Relaxed structures from a DFT study of interstitial N at the coincidence interface of B20 CoSi(001) with O-terminated α-quartz SiO2(0001)

They can include metastable forms and reference structures, such as a clean host or a free molecule. Learned potentials proposed many of the starting structures, and made any amorphous part.

A periodic cell (Co81NO84Si116, net moment 19.1 μB), relaxed in r2SCAN with the first 53 atoms held:
282
Lattice="8.7644 0 0 -4.3822 17.5288 0 0.4487 0.4788 22.386" pbc="T T T"
Si 4.961 2.106 0.055
Si 5.24 7.024 0.192
Co 1.742 8.999 0.379
Si 0.798 11.449 0.407
Si 0.875 2.585 0.453
Si -3.545 15.672 0.505
Si 0.904 15.664 0.513
Co 1.72 0.313 0.612
Co 6.08 4.742 0.554
Co 1.71 4.808 0.555
Si 0.775 6.864 0.585
Co 6.117 9.206 0.722
Co 1.696 13.531 0.729
Co 6.09 0.322 0.773
Co -2.66 13.545 0.801
Si -0.496 4.602 1.247
Si 8.269 0.207 1.279
Si -0.508 8.976 1.32
Si 3.877 13.313 1.329
Si 3.868 0.141 1.441
Co 3.057 2.437 1.383
Si 3.843 4.599 1.356
Co -1.408 6.84 1.446
Co 3.075 6.915 1.446
Si 3.875 9.056 1.356
Co -1.292 11.284 1.366
Si -0.504 13.457 1.439
Co 7.423 2.461 1.516
Co 2.893 11.208 1.535
Co -1.381 15.606 1.588
Co 3.031 15.618 1.562
Si 5.923 9.866 20.24
Si 1.779 1.91 20.289
Si 1.935 6.838 20.293
Si 1.665 12.05 20.29
Si -2.712 14.77 20.303
Si 1.408 17.558 20.334
Si 5.902 5.007 20.362
O 5.599 11.293 20.96
O 2.257 5.487 21.055
O 2.32 0.68 21.152
O 5.605 1.396 21.216
O 0.958 2.953 21.24
O -2.026 13.551 21.185
O 5.63 6.295 21.336
O 5.339 15.816 21.296
O 1.158 16.252 21.252
O 1.503 8 21.426
O 6.083 8.739 21.401
O 1.635 10.843 21.438
O 1.351 13.187 21.415
O 6.093 3.86 21.544
Si -2.283 12.115 22.076
Co 0.817 1.568 2.693
Co 5.183 1.577 2.743
Si 1.703 3.799 2.69
Si 6.035 3.773 2.68
Co 0.807 5.924 2.73
Co 5.17 5.917 2.713
Si 1.685 8.172 2.703
Si 6.029 8.152 2.748
Co 0.769 10.277 2.67
Co 5.175 10.333 2.795
Si -2.736 12.511 2.779
Si 1.649 12.557 2.796
Co 5.145 14.694 2.804
Si -2.723 16.945 2.781
Si 1.689 16.934 2.806
Co 0.786 14.712 2.85
Si -1.338 5.961 3.532
Si -1.37 10.349 3.538
Si 3.04 1.592 3.557
Si 7.439 1.584 3.566
Co -0.421 3.713 3.638
Co 3.934 3.716 3.619
Si 3.044 5.972 3.551
Co -0.439 8.108 3.63
Co 3.929 8.103 3.649
Si 3.036 10.344 3.584
Si -1.363 14.732 3.65
Si 3.033 14.736 3.631
Co -0.464 12.468 3.68
Co 3.911 12.482 3.713
Co -0.433 16.878 3.709
Co 3.94 16.883 3.683
Co 1.729 0.283 4.923
Co 6.128 0.289 4.936
Si 5.24 2.411 4.945
Co 1.74 4.635 4.879
Co 6.129 4.63 4.851
Si 0.86 6.77 4.946
Si 5.237 6.767 4.946
Co 1.725 9.043 4.88
Co 6.089 9.03 4.91
Si 0.878 2.404 4.962
Si 0.828 11.159 4.971
Si 5.24 11.173 5.005
Co -2.682 13.415 4.951
Co 1.724 13.388 4.952
Si -3.549 15.561 5.031
Si 0.847 15.564 5.045
Si 3.843 0.212 5.843
Si 8.25 0.208 5.837
Co 3.018 2.441 5.834
Co 7.365 2.469 5.797
Si -0.503 4.606 5.751
Si 3.871 4.585 5.76
Co -1.391 6.819 5.779
Co 2.995 6.826 5.808
Si -0.552 8.976 5.755
Si 3.853 8.961 5.793
Si -0.538 13.367 5.842
Si 3.854 13.38 5.844
Co -1.401 11.242 5.888
Co 2.946 11.237 5.865
Co -1.415 15.619 5.862
Co 2.978 15.629 5.865
Co 0.818 10.205 7.037
Co 0.765 1.545 7.096
Co 5.236 1.518 7.061
Si 1.693 3.736 7.144
Co 0.833 5.898 7.09
Co 5.188 5.896 7.075
Si 6.048 8.144 7.127
Co 5.124 10.294 7.127
Co 0.792 14.687 7.131
Si 6.091 3.737 7.201
Si 1.698 8.11 7.168
Si -2.75 12.552 7.231
Co 5.126 14.717 7.202
Si -2.716 16.952 7.227
Si 1.62 12.501 7.312
Si 1.692 16.95 7.319
Si 7.453 5.977 7.933
Co -0.458 8.072 7.938
Si -1.378 14.708 7.924
Si 2.902 14.693 7.945
Si 7.404 1.537 7.985
Si 3.184 1.592 8.034
Co 3.944 3.724 7.966
Co -0.428 3.78 7.953
Si 3.041 5.944 7.951
Si 2.961 10.297 7.971
Si -1.234 10.403 8.037
Co 3.868 12.475 8.037
Co 3.898 8.077 8.079
Co -0.57 12.589 8.136
Co -0.462 16.89 8.106
Co 3.916 16.929 8.151
Co 1.712 0.496 9.235
Co 6.161 4.718 9.243
Co 6.159 9.075 9.198
Co 1.71 4.628 9.296
Si 5.306 6.815 9.346
Co 0.826 11.091 9.341
Si 0.82 6.785 9.446
Co 1.755 8.9 9.411
Co -2.861 13.462 9.379
Si 0.683 2.456 9.545
Si 5.251 11.142 9.478
Co 1.692 16.039 9.462
Co 5.366 0.916 9.61
Co 1.865 13.351 9.633
Si -2.808 15.839 9.671
Co 3.913 15.038 9.85
Co 7.127 2.678 9.853
Si 4.036 4.718 9.943
Si -0.477 9.016 10.003
N 0.145 12.648 10.008
Co -0.658 15.129 10.001
Co -1.335 6.954 10.142
Co 3.025 11.027 10.056
Co 3.046 2.488 10.204
Si -0.506 4.716 10.202
Co 2.976 6.686 10.242
Si 4.047 9.025 10.196
Si 3.133 17.664 10.2
Si -0.863 17.466 10.515
Si 4.003 12.922 10.64
Si -1.372 12.882 10.755
Si 1.639 14.855 11.3
Si 5.668 2.139 11.425
Si 1.891 5.118 11.442
Si 1.674 10.05 11.472
O 4.032 8.034 11.61
O 3.764 17.7 11.744
O 0.201 4.945 11.916
O 4.24 2.807 12
O 7.102 6.775 12.018
O 0.112 14.92 12.036
O 0.177 10.329 12.12
O -1.127 17.194 12.163
O -1.503 12.299 12.263
O 4.269 12.873 12.269
O 2.538 14.819 12.671
O 6.461 1.852 12.844
O 2.518 4.554 12.835
O 2.369 9.545 12.877
Si -0.694 5.977 12.961
Si 7.832 0.996 13.111
Si 3.599 8.53 13.121
Si -0.503 16.035 13.104
Si -0.622 11.268 13.162
Si 3.627 3.503 13.356
Si 3.599 13.822 13.381
O 0.314 1.927 13.588
O 0.468 6.844 13.681
O 4.828 9.275 13.822
O 7.355 5.001 14.032
O 3.054 7.319 14.038
O 0.397 12.133 14.048
O -1.504 15.21 14.048
O 0.62 16.73 14.007
O 4.781 4.277 14.133
O -1.528 10.301 14.054
O 4.722 14.728 14.063
O 2.885 2.367 14.211
O 3.125 17.511 14.326
O 2.899 12.879 14.477
Si 1.411 2.009 14.792
Si 1.634 7.026 14.784
Si 6.027 9.6 14.845
Si -2.711 14.635 14.947
Si 6.135 4.54 14.979
Si 1.574 12.268 15.142
Si 1.776 17.048 15.083
O 1.492 0.559 15.477
O 6.532 8.225 15.531
O -2.442 13.116 15.453
O 1.795 5.676 15.632
O 6.541 3.172 15.719
O 1.239 8.264 15.742
O 1.95 10.823 15.737
O 1.051 3.147 15.883
O 2.123 15.687 15.873
O 5.817 5.712 16.04
O 5.527 10.635 15.982
O 5.647 0.694 16.073
O 1.056 13.277 16.292
O -2.939 15.541 16.25
Si 1.481 9.577 16.643
Si 5.861 12.083 16.622
Si 1.405 4.512 16.679
Si 6.094 7.166 16.678
Si -3.011 17.077 16.727
Si 6 2.099 16.807
Si 1.494 14.683 16.97
O 4.72 7.683 17.349
O 4.501 12.594 17.329
O 0.097 9.986 17.371
O 4.686 2.697 17.517
O 0.074 4.922 17.495
O 4.345 17.27 17.496
O 0.177 15.367 17.581
O 2.679 4.371 17.658
O 2.635 9.291 17.726
O -1.693 11.93 17.695
O -1.714 17.305 17.657
O 7.278 7.047 17.773
O 7.179 1.872 17.878
O 2.634 14.374 18.073
Si 3.818 8.463 18.432
Si -0.632 10.953 18.435
Si 3.78 3.574 18.53
Si -0.681 16.393 18.495
Si 8.161 0.801 18.59
Si -0.532 5.986 18.55
Si 3.787 13.355 18.563
O 0.696 1.551 19.138
O 0.332 17.466 19.143
O 4.737 9.532 19.225
O 0.466 11.847 19.226
O 4.753 4.63 19.313
O 0.671 6.775 19.261
O 4.927 14.166 19.336
O 3.207 7.41 19.47
O -1.428 10.006 19.477
O 3.061 12.255 19.52
O -1.51 15.455 19.502
O 3.05 2.633 19.586
O 7.313 5.191 19.622
O 2.911 17.563 19.72

A periodic cell (Co81NO84Si116, net moment 23.9 μB), relaxed in r2SCAN with the first 53 atoms held:
282
Lattice="8.7644 0 0 -4.3822 17.5288 0 0.4487 0.4788 22.386" pbc="T T T"
Si 4.961 2.106 0.055
Si 5.24 7.024 0.192
Co 1.742 8.999 0.379
Si 0.798 11.449 0.407
Si 0.875 2.585 0.453
Si -3.545 15.672 0.505
Si 0.904 15.664 0.513
Co 1.72 0.313 0.612
Co 6.08 4.742 0.554
Co 1.71 4.808 0.555
Si 0.775 6.864 0.585
Co 6.117 9.206 0.722
Co 1.696 13.531 0.729
Co 6.09 0.322 0.773
Co -2.66 13.545 0.801
Si -0.496 4.602 1.247
Si 8.269 0.207 1.279
Si -0.508 8.976 1.32
Si 3.877 13.313 1.329
Si 3.868 0.141 1.441
Co 3.057 2.437 1.383
Si 3.843 4.599 1.356
Co -1.408 6.84 1.446
Co 3.075 6.915 1.446
Si 3.875 9.056 1.356
Co -1.292 11.284 1.366
Si -0.504 13.457 1.439
Co 7.423 2.461 1.516
Co 2.893 11.208 1.535
Co -1.381 15.606 1.588
Co 3.031 15.618 1.562
Si 5.923 9.866 20.24
Si 1.779 1.91 20.289
Si 1.935 6.838 20.293
Si 1.665 12.05 20.29
Si -2.712 14.77 20.303
Si 1.408 17.558 20.334
Si 5.902 5.007 20.362
O 5.599 11.293 20.96
O 2.257 5.487 21.055
O 2.32 0.68 21.152
O 5.605 1.396 21.216
O 0.958 2.953 21.24
O -2.026 13.551 21.185
O 5.63 6.295 21.336
O 5.339 15.816 21.296
O 1.158 16.252 21.252
O 1.503 8 21.426
O 6.083 8.739 21.401
O 1.635 10.843 21.438
O 1.351 13.187 21.415
O 6.093 3.86 21.544
Si -2.283 12.115 22.076
Co 0.811 1.562 2.698
Co 5.178 1.573 2.75
Si 1.699 3.8 2.69
Si 6.029 3.77 2.68
Co 0.806 5.928 2.724
Co 5.169 5.916 2.713
Si 1.686 8.175 2.705
Si 6.026 8.151 2.745
Co 0.769 10.279 2.666
Co 5.172 10.335 2.791
Si -2.74 12.511 2.776
Si 1.655 12.559 2.797
Co 5.143 14.699 2.8
Si -2.725 16.944 2.779
Si 1.684 16.932 2.808
Co 0.786 14.712 2.853
Si -1.339 5.961 3.532
Si 3.039 5.973 3.55
Si -1.371 10.347 3.536
Si 3.035 1.59 3.556
Si 7.431 1.582 3.565
Co -0.43 3.71 3.636
Co 3.928 3.712 3.619
Co -0.439 8.113 3.627
Co 3.925 8.107 3.641
Si 3.031 10.344 3.586
Si -1.365 14.729 3.645
Si 3.031 14.734 3.633
Co -0.454 12.467 3.672
Co 3.903 12.481 3.711
Co -0.439 16.874 3.714
Co 3.939 16.883 3.691
Co 6.124 4.62 4.849
Co 1.719 0.287 4.932
Co 6.119 0.293 4.94
Co 1.734 4.634 4.875
Si 0.859 6.777 4.936
Si 5.233 6.767 4.936
Co 6.082 9.02 4.901
Co 1.713 9.052 4.89
Co -2.676 13.411 4.942
Si 0.867 2.408 4.962
Si 5.222 2.406 4.958
Si 0.828 11.161 4.986
Si 5.234 11.168 4.994
Co 1.72 13.397 4.963
Si -3.555 15.551 5.021
Si 0.84 15.556 5.065
Si -0.512 4.607 5.747
Si 8.233 0.206 5.842
Co 2.998 2.42 5.84
Co 7.359 2.469 5.821
Si 3.859 4.588 5.752
Co -1.391 6.83 5.771
Co 2.988 6.832 5.804
Si -0.549 8.986 5.759
Si 3.846 8.961 5.783
Co -1.397 11.213 5.841
Si -0.516 13.356 5.813
Si 3.849 13.371 5.838
Si 3.833 0.205 5.854
Co 2.934 11.239 5.875
Co -1.413 15.634 5.856
Co 2.961 15.627 5.878
Co 5.177 1.504 7.081
Co 0.763 1.553 7.102
Si 1.673 3.753 7.109
Co 0.797 5.915 7.065
Co 5.178 5.91 7.058
Si 6.037 8.142 7.113
Co 0.811 10.237 7.09
Co 5.122 10.286 7.112
Si 6.067 3.74 7.183
Si 1.679 8.119 7.164
Si -2.744 12.521 7.196
Co 0.808 14.687 7.207
Co 5.135 14.703 7.166
Si -2.753 16.921 7.245
Si 1.638 16.937 7.338
Si 1.641 12.481 7.41
Si -1.409 14.629 7.826
Co 3.928 3.737 7.933
Si 3.038 5.952 7.947
Si 7.451 6.015 7.919
Si 7.351 1.545 7.968
Co -0.424 3.74 7.968
Co -0.467 8.111 7.952
Si 2.982 10.285 7.977
Si -1.273 10.399 8.025
Co 3.906 12.463 8.016
Co -0.557 12.555 8.023
Si 2.981 14.702 7.97
Si 3.113 1.602 8.058
Co 3.881 8.069 8.062
Co 3.86 16.94 8.098
Co -0.524 16.791 8.251
Co 1.633 4.703 9.164
Co 6.167 4.749 9.176
Co 6.112 9.056 9.18
Co 1.687 0.394 9.27
Si 5.288 6.821 9.342
Co 1.735 8.917 9.402
Co -2.733 13.386 9.358
Si 0.8 6.808 9.463
Co 0.671 11.134 9.514
Si 5.22 11.112 9.47
Co 1.745 16.014 9.512
Co 1.963 13.412 9.589
Co 5.588 0.741 9.661
Si 0.618 2.354 9.708
Si -2.506 15.712 9.689
Co -0.28 14.549 9.784
Co 7.152 2.677 9.865
Si 4.094 4.724 9.934
Co 4.104 15.11 9.856
Si -0.528 9.12 10.024
Co 2.953 11.08 10.023
Si 7.907 0.28 10.225
Co 3.388 2.482 10.158
Si -0.586 4.792 10.169
Co -1.352 7.012 10.154
Si 3.994 9.018 10.177
Co 2.946 6.6 10.257
Si -1.025 12.379 10.402
Si -0.807 17.64 10.511
N 1.734 3.314 10.642
Si 4.075 12.939 10.593
Si 1.646 14.73 11.353
Si 5.79 2.131 11.476
Si 1.883 4.842 11.486
Si 1.63 10.018 11.468
O 4.027 8.05 11.601
O 3.919 17.65 11.84
O 0.184 4.948 11.888
O 7.121 6.806 12.027
O -1.292 12.088 12.011
O 4.353 2.727 12.094
O 0.173 14.873 12.11
O -1.087 17.108 12.069
O 4.334 12.811 12.221
O 0.172 9.957 12.274
O 2.624 14.762 12.659
O 2.525 9.716 12.825
O 6.592 1.833 12.877
O 2.587 4.547 12.924
Si -0.66 5.996 12.949
Si 3.652 8.6 13.108
Si -0.546 11.155 13.107
Si -0.435 16.031 13.095
Si 7.95 0.975 13.174
Si 3.703 3.476 13.404
Si 3.694 13.762 13.353
O 0.407 1.942 13.628
O 0.515 6.852 13.652
O 4.92 9.282 13.798
O 0.534 12.066 13.888
O 0.688 16.811 13.937
O 7.41 5.028 14.042
O 3.062 7.422 14.039
O 4.826 14.688 13.989
O -1.513 10.421 14.141
O -1.428 15.283 14.113
O 4.853 4.281 14.157
O 2.975 2.349 14.287
O 3.205 17.514 14.396
O 2.998 12.846 14.475
Si 1.484 2.032 14.843
Si 1.654 7.067 14.773
Si 6.058 9.643 14.873
Si -2.656 14.652 14.948
Si 6.197 4.568 14.999
Si 1.625 12.252 15.068
Si 1.803 17.084 15.074
O 1.52 0.588 15.536
O -2.391 13.138 15.474
O 1.838 5.73 15.641
O 6.573 8.277 15.569
O 1.213 8.291 15.73
O 1.962 10.832 15.739
O 6.6 3.211 15.764
O 1.101 3.193 15.896
O 2.092 15.711 15.862
O 5.864 5.752 16.041
O 5.502 10.66 16
O 5.658 0.735 16.05
O 1.047 13.292 16.168
O -2.98 15.55 16.236
Si 1.476 9.591 16.64
Si 5.871 12.106 16.628
Si 1.429 4.566 16.682
Si 6.111 7.204 16.692
Si -3.02 17.074 16.749
Si 6.01 2.124 16.813
Si 1.471 14.667 16.92
O 4.718 7.7 17.34
O 4.512 12.623 17.328
O 0.095 10.002 17.369
O 4.682 2.722 17.503
O 0.079 4.971 17.474
O 4.333 17.266 17.512
O 0.152 15.325 17.56
O 2.683 4.418 17.684
O 2.625 9.291 17.726
O -1.696 11.94 17.714
O -1.724 17.273 17.685
O 7.268 7.082 17.814
O 7.162 1.868 17.909
O 2.602 14.344 18.03
Si 3.813 8.468 18.429
Si -0.634 10.958 18.439
Si 3.778 3.586 18.531
Si -0.672 16.363 18.494
Si 8.156 0.801 18.605
Si -0.537 6.003 18.555
Si 3.778 13.368 18.555
O 0.695 1.553 19.14
O 0.353 17.438 19.126
O 4.732 9.533 19.23
O 0.466 11.851 19.228
O 4.751 4.632 19.322
O 0.665 6.782 19.274
O 4.907 14.193 19.337
O 3.205 7.409 19.465
O -1.426 10.005 19.48
O 3.061 12.266 19.521
O -1.49 15.435 19.519
O 3.047 2.63 19.575
O 7.313 5.184 19.616
O 2.92 17.563 19.744

A periodic cell (Co81NO84Si116, net moment 22.3 μB), relaxed in r2SCAN with the first 53 atoms held:
282
Lattice="8.7644 0 0 -4.3822 17.5288 0 0.4487 0.4788 22.386" pbc="T T T"
Si 4.961 2.106 0.055
Si 5.24 7.024 0.192
Co 1.742 8.999 0.379
Si 0.798 11.449 0.407
Si 0.875 2.585 0.453
Si -3.545 15.672 0.505
Si 0.904 15.664 0.513
Co 1.72 0.313 0.612
Co 6.08 4.742 0.554
Co 1.71 4.808 0.555
Si 0.775 6.864 0.585
Co 6.117 9.206 0.722
Co 1.696 13.531 0.729
Co 6.09 0.322 0.773
Co -2.66 13.545 0.801
Si -0.496 4.602 1.247
Si 8.269 0.207 1.279
Si -0.508 8.976 1.32
Si 3.877 13.313 1.329
Si 3.868 0.141 1.441
Co 3.057 2.437 1.383
Si 3.843 4.599 1.356
Co -1.408 6.84 1.446
Co 3.075 6.915 1.446
Si 3.875 9.056 1.356
Co -1.292 11.284 1.366
Si -0.504 13.457 1.439
Co 7.423 2.461 1.516
Co 2.893 11.208 1.535
Co -1.381 15.606 1.588
Co 3.031 15.618 1.562
Si 5.923 9.866 20.24
Si 1.779 1.91 20.289
Si 1.935 6.838 20.293
Si 1.665 12.05 20.29
Si -2.712 14.77 20.303
Si 1.408 17.558 20.334
Si 5.902 5.007 20.362
O 5.599 11.293 20.96
O 2.257 5.487 21.055
O 2.32 0.68 21.152
O 5.605 1.396 21.216
O 0.958 2.953 21.24
O -2.026 13.551 21.185
O 5.63 6.295 21.336
O 5.339 15.816 21.296
O 1.158 16.252 21.252
O 1.503 8 21.426
O 6.083 8.739 21.401
O 1.635 10.843 21.438
O 1.351 13.187 21.415
O 6.093 3.86 21.544
Si -2.283 12.115 22.076
Co 0.813 1.556 2.701
Si 1.703 3.797 2.695
Si 6.037 3.768 2.686
Co 0.811 5.924 2.729
Co 5.176 5.91 2.716
Si 6.032 8.146 2.747
Si 1.689 8.165 2.709
Co 0.773 10.268 2.67
Co 5.186 1.57 2.754
Co 5.18 10.328 2.794
Si -2.737 12.505 2.772
Si 1.659 12.553 2.795
Co 0.792 14.704 2.85
Co 5.148 14.699 2.798
Si -2.722 16.942 2.781
Si 1.687 16.928 2.804
Si -1.331 5.951 3.536
Si -1.363 10.338 3.538
Si 3.042 1.587 3.557
Si 7.438 1.586 3.57
Co -0.421 3.704 3.649
Co 3.937 3.71 3.619
Si 3.045 5.966 3.551
Co -0.432 8.097 3.642
Co 3.935 8.094 3.648
Si 3.039 10.333 3.583
Si -1.357 14.722 3.639
Si 3.037 14.724 3.624
Co -0.441 12.455 3.673
Co 3.906 12.47 3.711
Co -0.428 16.872 3.707
Co 3.936 16.876 3.706
Co 1.727 0.278 4.929
Co 6.138 0.287 4.935
Co 1.745 4.628 4.886
Co 6.138 4.613 4.862
Si 5.251 6.755 4.945
Co 1.73 9.035 4.893
Co 6.102 9.006 4.907
Co -2.663 13.398 4.936
Si 0.877 2.401 4.972
Si 5.237 2.405 4.963
Si 0.868 6.759 4.957
Si 0.841 11.142 4.988
Si 5.248 11.153 4.992
Co 1.738 13.394 4.967
Si -3.536 15.545 5.013
Si 0.847 15.55 5.051
Si 3.849 0.199 5.843
Co 3.012 2.418 5.824
Co 7.37 2.458 5.85
Si -0.493 4.592 5.774
Si 3.874 4.578 5.757
Co -1.377 6.801 5.793
Co 3.007 6.822 5.807
Si 3.866 8.947 5.789
Si -0.533 8.964 5.773
Co -1.38 11.193 5.844
Si -0.506 13.341 5.806
Si 3.87 13.349 5.835
Co -1.392 15.619 5.843
Si 8.24 0.208 5.858
Co 2.951 11.221 5.874
Co 2.959 15.619 5.867
Co 0.776 1.544 7.106
Co 5.203 1.494 7.074
Si 1.709 3.736 7.146
Co 0.845 5.889 7.105
Co 5.221 5.878 7.075
Si 6.071 8.121 7.129
Co 0.836 10.216 7.09
Co 5.148 10.263 7.113
Co 5.155 14.687 7.149
Si 6.069 3.713 7.211
Si 1.71 8.101 7.178
Si -2.723 12.504 7.184
Co 0.845 14.659 7.185
Si -2.732 16.909 7.217
Si 1.676 16.945 7.345
Si 1.668 12.456 7.417
Si -1.383 14.618 7.807
Co 3.922 3.748 7.945
Si 3.063 5.94 7.942
Si 3.147 1.567 8.01
Co -0.396 3.708 7.992
Si -1.275 5.968 7.968
Co -0.433 8.081 7.965
Si 3.01 10.276 7.985
Si -1.241 10.379 8.033
Co 3.934 12.442 8.01
Co -0.534 12.544 8.014
Si 3.006 14.678 7.957
Si 7.38 1.573 8.091
Co 3.922 8.05 8.075
Co 3.89 16.912 8.076
Co -0.482 16.772 8.223
Co 1.727 0.357 9.231
Co 6.211 4.654 9.242
Co 6.151 9.037 9.193
Co 1.795 4.62 9.31
Co -2.714 13.375 9.333
Si 5.341 6.773 9.35
Co 1.768 8.915 9.403
Si 0.891 2.424 9.542
Si 0.866 6.786 9.467
Co 0.7 11.129 9.511
Si 5.25 11.104 9.47
Co 1.761 15.976 9.489
Co 1.998 13.392 9.588
Si -2.504 15.694 9.649
Co 5.574 0.758 9.654
Co -0.251 14.504 9.756
Co 4.121 15.098 9.835
Si 4.079 4.723 10
Si -0.492 9.093 10.036
Co 2.99 11.074 10.044
Co 3.223 2.428 10.082
Co 7.488 2.548 10.113
Si -0.393 4.7 10.198
Co -1.281 6.962 10.156
Si 4.04 9.028 10.18
Si 3.401 17.62 10.223
Co 3.019 6.678 10.275
Si -1.033 12.337 10.38
Si -0.794 17.609 10.472
Si 4.11 12.935 10.599
N 5.215 3.819 10.869
Si 1.644 14.732 11.337
Si 5.471 2.221 11.419
Si 1.963 5.064 11.482
Si 1.662 10.026 11.481
O 4.052 8.034 11.592
O 3.956 17.615 11.801
O 0.286 4.952 11.967
O 7.151 6.763 12.008
O -1.319 12.055 11.985
O -1.149 17.008 11.982
O 0.161 14.813 12.085
O 4.429 12.917 12.221
O 6.957 2.244 12.253
O 0.185 9.962 12.259
O 4.375 2.124 12.649
O 2.636 4.217 12.688
O 2.604 14.769 12.655
O 2.508 9.645 12.848
Si 7.957 1.147 12.977
Si -0.659 5.974 12.975
Si -0.518 15.956 13.04
Si 3.635 8.528 13.11
Si -0.58 11.13 13.091
Si 3.669 13.77 13.354
Si 3.704 3.315 13.518
O 0.451 1.968 13.589
O 0.459 6.876 13.715
O 4.882 9.199 13.842
O 0.454 12.054 13.91
O 0.525 16.759 13.95
O 7.375 5.014 14.046
O 3.035 7.316 13.994
O -1.545 15.184 13.997
O 4.786 4.324 14.14
O -1.559 10.364 14.088
O 4.689 14.706 14.142
O 7.275 0.323 14.184
O 2.962 12.745 14.367
O 2.879 2.503 14.629
Si 1.646 7.022 14.794
Si 1.366 2.046 14.936
Si 6.043 9.596 14.875
Si 6.141 4.566 14.984
Si 1.589 12.257 15.041
Si -2.701 14.615 14.959
Si 1.673 17.177 14.995
O -2.418 13.094 15.451
O 1.366 0.561 15.551
O 1.803 5.636 15.595
O 6.588 8.246 15.58
O 6.528 3.182 15.713
O 1.297 8.254 15.775
O 1.9 10.855 15.763
O 2.134 15.841 15.791
O 5.506 0.753 16.042
O 0.86 3.153 16
O 5.502 10.621 16.002
O 5.851 5.734 16.062
O 1.088 13.393 16.079
O -2.883 15.523 16.266
Si 5.871 12.07 16.621
Si 1.359 4.529 16.695
Si 6.086 7.191 16.704
Si 1.479 9.589 16.659
Si 5.974 2.111 16.797
Si 1.528 14.759 16.843
Si -3.012 17.045 16.773
O 4.679 7.71 17.308
O 4.523 12.597 17.33
O 0.082 9.95 17.384
O 0.049 5.039 17.481
O 0.208 15.377 17.529
O 4.709 2.743 17.557
O 4.368 17.171 17.593
O 2.638 4.366 17.67
O -1.681 11.916 17.692
O -1.693 17.305 17.659
O 7.18 1.791 17.817
O 2.63 9.343 17.755
O 7.205 7.099 17.868
O 2.664 14.391 17.937
Si 3.806 8.477 18.425
Si -0.63 10.938 18.439
Si 3.763 3.599 18.544
Si 3.783 13.386 18.528
Si -0.659 16.372 18.474
Si 8.167 0.774 18.599
Si -0.562 6.037 18.582
O 0.691 1.562 19.133
O 0.348 17.446 19.134
O 4.741 9.524 19.226
O 0.471 11.834 19.222
O 4.729 4.663 19.329
O 0.646 6.809 19.296
O 4.909 14.19 19.336
O 3.195 7.409 19.451
O -1.424 10.004 19.491
O 3.039 12.307 19.498
O -1.5 15.431 19.479
O 3.051 2.64 19.597
O 7.318 5.175 19.632
O 2.92 17.577 19.754
